Relaxed structures: P-6m2 WC(10-10) on Pm-3m Ca3PN(110)

12 cells of WC(10-10) on 3 of Ca3PN(110), with [0001] along [1-11]; the film is strained by −1.0% and −4.3% in the plane and +1.6% along its normal. The learned potential PET-MAD placed the film on the substrate, for up to three pairs of terminations. DFT then relaxed up to 6 Å on each side of the interface, with the rest of the substrate held and the rest of the film rigid, and the same atoms of each slab alone.

The interface (60 C, 63 Ca, 21 N, 21 P and 60 W atoms), relaxed in r2SCAN+rVV10:
225
Lattice="4.6974 6.6432 0 -9.3948 6.6432 0 0 0 50.4" pbc="T T F"
Ca -7.052 5.434 7.531
Ca -2.354 5.434 7.531
Ca 2.343 5.434 7.531
Ca -0.003 3.083 8.566
N -2.353 3.471 8.591
N 2.345 3.471 8.591
Ca -4.7 9.726 8.566
Ca -0.003 9.726 8.566
N -2.353 10.114 8.591
P -4.705 6.525 8.877
P -0.007 6.525 8.877
P -4.705 13.168 8.877
Ca -7.046 8.063 10.054
Ca -2.349 8.063 10.054
Ca 2.348 8.064 10.054
Ca -2.349 4.696 10.558
Ca 2.348 4.696 10.558
Ca -2.349 11.339 10.558
N -7.048 6.624 11.947
N -2.351 6.624 11.947
N 2.346 6.624 11.947
Ca 0 0.044 11.958
P -0.007 3.273 12.02
Ca -4.698 6.687 11.958
Ca 0 6.687 11.958
P -4.704 9.916 12.02
P -0.007 9.916 12.02
Ca -2.349 1.661 13.601
Ca -7.046 4.982 13.601
Ca -2.349 4.982 13.601
Ca 2.349 4.982 13.601
Ca -7.046 8.304 13.601
Ca -2.349 8.304 13.601
P 0 0 15.262
Ca -4.697 3.322 15.262
N -2.349 3.322 15.262
Ca 0 3.322 15.262
N 2.349 3.322 15.262
P -4.697 6.643 15.262
P 0 6.643 15.262
Ca -4.697 9.965 15.262
N -2.349 9.965 15.262
Ca -2.349 1.661 16.923
Ca -7.046 4.982 16.923
Ca -2.349 4.982 16.923
Ca 2.349 4.982 16.923
Ca -7.046 8.304 16.923
Ca -2.349 8.304 16.923
Ca 0 0 18.584
P -4.697 3.322 18.584
P 0 3.322 18.584
N -7.046 6.643 18.584
Ca -4.697 6.643 18.584
N -2.349 6.643 18.584
Ca 0 6.643 18.584
N 2.349 6.643 18.584
P -4.697 9.965 18.584
Ca -2.349 1.661 20.245
Ca -7.046 4.982 20.245
Ca -2.349 4.982 20.245
Ca 2.349 4.982 20.245
Ca -7.046 8.304 20.245
Ca -2.349 8.304 20.245
P 0 0 21.905
Ca -4.697 3.322 21.905
N -2.349 3.322 21.905
Ca 0 3.322 21.905
N 2.349 3.322 21.905
P -4.697 6.643 21.905
P 0 6.643 21.905
Ca -4.697 9.965 21.905
N -2.349 9.965 21.905
Ca -2.349 1.661 23.566
Ca -7.046 4.982 23.566
Ca -2.349 4.982 23.566
Ca 2.349 4.982 23.566
Ca -7.046 8.304 23.566
Ca -2.349 8.304 23.566
P -4.698 3.324 24.969
P 0.001 3.322 24.97
P -4.695 9.971 24.972
N -7.049 6.613 25.222
N -2.35 6.615 25.21
N 2.351 6.61 25.214
Ca 0 0.005 25.266
Ca -4.699 6.659 25.265
Ca 0.001 6.654 25.253
Ca -2.338 4.679 26.752
Ca 2.353 4.679 26.768
Ca -2.35 11.324 26.76
Ca -7.057 8.077 27.204
Ca -2.343 8.089 27.179
Ca 2.343 8.08 27.174
P -4.694 6.523 28.195
P -0.004 6.514 28.175
P -4.712 13.129 28.219
N -2.345 3.325 28.615
N -2.333 9.986 28.639
N 2.329 3.331 28.651
Ca 0.033 9.413 29.336
Ca -0.05 2.764 29.353
Ca -4.692 9.428 29.351
Ca -2.346 5.45 29.747
Ca -6.991 5.432 29.769
Ca 2.263 5.44 29.779
C -0.837 2.755 31.984
C -3.196 4.421 31.982
C 0.729 4.95 31.974
C -5.56 6.063 32.025
C -1.643 6.608 32.002
C 2.292 7.152 31.993
C -7.89 7.721 31.991
C -3.986 8.29 31.973
C -0.066 8.84 31.967
C -6.317 9.967 32
C -2.418 10.526 32.007
C -4.767 12.144 32.041
W -0.457 0.815 32.7
W -2.803 2.469 32.686
W 1.116 3.024 32.707
W -5.15 4.133 32.712
W -1.232 4.681 32.73
W -3.591 6.352 32.724
W 0.329 6.898 32.687
W -5.936 8.009 32.698
W -2.023 8.56 32.689
W -4.365 10.223 32.73
W 2.679 5.241 32.778
W -7.511 5.804 32.769
C 0.329 1.919 34.413
C -2.024 3.575 34.412
C 1.891 4.129 34.436
C -4.37 5.239 34.422
C -0.453 5.795 34.413
C 3.463 6.353 34.436
C -6.715 6.906 34.434
C -2.801 7.458 34.41
C 1.111 8.009 34.399
C -5.153 9.114 34.421
C -1.239 9.666 34.41
C -3.588 11.329 34.445
W -1.63 1.643 35.277
W -3.978 3.3 35.276
W -0.065 3.856 35.282
W -6.324 4.961 35.289
W -2.412 5.517 35.28
W 1.499 6.074 35.286
W -8.676 6.627 35.292
W -4.76 7.179 35.283
W -0.846 7.732 35.273
W -7.109 8.838 35.285
W -3.194 9.39 35.283
W -5.543 11.052 35.294
C -0.846 2.748 36.974
C -3.195 4.409 36.974
C 0.72 4.962 36.974
C -5.543 6.07 36.974
C -1.629 6.623 36.974
C 2.286 7.177 36.974
C -7.892 7.73 36.974
C -3.978 8.284 36.974
C -0.063 8.838 36.974
C -6.326 9.945 36.974
C -2.412 10.498 36.974
C -4.76 12.159 36.974
W -0.456 0.813 37.834
W -2.805 2.474 37.834
W 1.11 3.028 37.834
W -5.154 4.135 37.834
W -1.239 4.689 37.834
W 2.676 5.242 37.834
W -7.502 5.796 37.834
W -3.588 6.349 37.834
W 0.327 6.903 37.834
W -5.936 8.01 37.834
W -2.022 8.564 37.834
W -4.37 10.225 37.834
C 0.325 1.92 39.533
C -2.023 3.58 39.533
C 1.891 4.134 39.533
C -4.372 5.241 39.533
C -0.458 5.795 39.533
C 3.457 6.348 39.533
C -6.721 6.902 39.533
C -2.806 7.455 39.533
C 1.108 8.009 39.533
C -5.155 9.116 39.533
C -1.241 9.67 39.533
C -3.589 11.331 39.533
W -1.631 1.646 40.402
W -3.98 3.306 40.402
W -0.065 3.86 40.402
W -6.329 4.967 40.402
W -2.414 5.521 40.402
W 1.5 6.074 40.402
W -8.677 6.628 40.402
W -4.763 7.181 40.402
W -0.848 7.735 40.402
W -7.112 8.842 40.402
W -3.197 9.396 40.402
W -5.546 11.057 40.402
C -0.852 2.752 42.108
C -3.2 4.412 42.108
C 0.714 4.966 42.108
C -5.549 6.073 42.108
C -1.634 6.627 42.108
C 2.28 7.18 42.108
C -7.898 7.734 42.108
C -3.983 8.288 42.108
C -0.069 8.841 42.108
C -6.332 9.948 42.108
C -2.417 10.502 42.108
C -4.766 12.163 42.108
W -0.459 0.816 42.885
W -2.807 2.477 42.885
W 1.107 3.031 42.885
W -5.156 4.138 42.885
W -1.241 4.691 42.885
W 2.673 5.245 42.885
W -7.505 5.798 42.885
W -3.59 6.352 42.885
W 0.324 6.906 42.885
W -5.939 8.013 42.885
W -2.024 8.566 42.885
W -4.373 10.227 42.885

The strained slab of P-6m2 WC(10-10) alone (60 C and 60 W atoms), relaxed in r2SCAN+rVV10:
120
Lattice="4.6974 6.6432 0 -9.3948 6.6432 0 0 0 24" pbc="T T F"
C -0.852 2.744 6.559
C -3.201 4.405 6.559
C 0.714 4.959 6.559
C -5.55 6.066 6.559
C -1.635 6.619 6.559
C 2.279 7.173 6.559
C -7.899 7.726 6.559
C -3.984 8.28 6.559
C -0.069 8.834 6.559
C -6.333 9.941 6.559
C -2.418 10.495 6.559
C -4.767 12.155 6.559
W -0.461 0.807 7.226
W -2.809 2.468 7.226
W 1.105 3.021 7.226
W -5.158 4.129 7.226
W -1.243 4.682 7.226
W 2.671 5.236 7.226
W -7.507 5.789 7.226
W -3.592 6.343 7.226
W 0.322 6.897 7.226
W -5.941 8.004 7.226
W -2.026 8.557 7.226
W -4.375 10.218 7.226
C 0.322 1.914 8.941
C -2.026 3.575 8.941
C 1.888 4.128 8.941
C -4.375 5.235 8.941
C -0.461 5.789 8.941
C 3.454 6.343 8.941
C -6.724 6.896 8.941
C -2.809 7.45 8.941
C 1.105 8.004 8.941
C -5.158 9.111 8.941
C -1.244 9.664 8.941
C -3.592 11.325 8.941
W -1.635 1.637 9.801
W -3.984 3.298 9.801
W -0.069 3.852 9.801
W -6.332 4.959 9.801
W -2.418 5.512 9.801
W 1.497 6.066 9.801
W -8.681 6.62 9.801
W -4.766 7.173 9.801
W -0.852 7.727 9.801
W -7.115 8.834 9.801
W -3.201 9.387 9.801
W -5.549 11.048 9.801
C -0.851 2.743 11.492
C -3.2 4.404 11.492
C 0.715 4.958 11.492
C -5.549 6.065 11.492
C -1.634 6.619 11.492
C 2.28 7.172 11.492
C -7.898 7.726 11.492
C -3.983 8.279 11.492
C -0.068 8.833 11.492
C -6.332 9.94 11.492
C -2.417 10.494 11.492
C -4.766 12.155 11.492
W -0.461 0.809 12.351
W -2.81 2.469 12.351
W 1.104 3.023 12.351
W -5.159 4.13 12.351
W -1.244 4.684 12.351
W 2.67 5.237 12.351
W -7.508 5.791 12.351
W -3.593 6.345 12.351
W 0.321 6.898 12.351
W -5.942 8.005 12.351
W -2.027 8.559 12.351
W -4.376 10.22 12.351
C 0.32 1.915 14.051
C -2.029 3.576 14.051
C 1.886 4.129 14.051
C -4.378 5.236 14.051
C -0.463 5.79 14.051
C 3.451 6.344 14.051
C -6.726 6.897 14.051
C -2.812 7.451 14.051
C 1.103 8.004 14.051
C -5.161 9.112 14.051
C -1.246 9.665 14.051
C -3.595 11.326 14.051
W -1.637 1.641 14.92
W -3.985 3.302 14.92
W -0.071 3.855 14.92
W -6.334 4.962 14.92
W -2.42 5.516 14.92
W 1.495 6.07 14.92
W -8.683 6.623 14.92
W -4.768 7.177 14.92
W -0.854 7.73 14.92
W -7.117 8.838 14.92
W -3.202 9.391 14.92
W -5.551 11.052 14.92
C -0.857 2.747 16.626
C -3.206 4.408 16.626
C 0.709 4.961 16.626
C -5.554 6.069 16.626
C -1.64 6.622 16.626
C 2.275 7.176 16.626
C -7.903 7.729 16.626
C -3.989 8.283 16.626
C -0.074 8.836 16.626
C -6.337 9.944 16.626
C -2.423 10.497 16.626
C -4.771 12.158 16.626
W -0.464 0.811 17.403
W -2.813 2.472 17.403
W 1.102 3.026 17.403
W -5.162 4.133 17.403
W -1.247 4.687 17.403
W 2.667 5.24 17.403
W -7.51 5.794 17.403
W -3.596 6.347 17.403
W 0.319 6.901 17.403
W -5.944 8.008 17.403
W -2.03 8.562 17.403
W -4.379 10.223 17.403
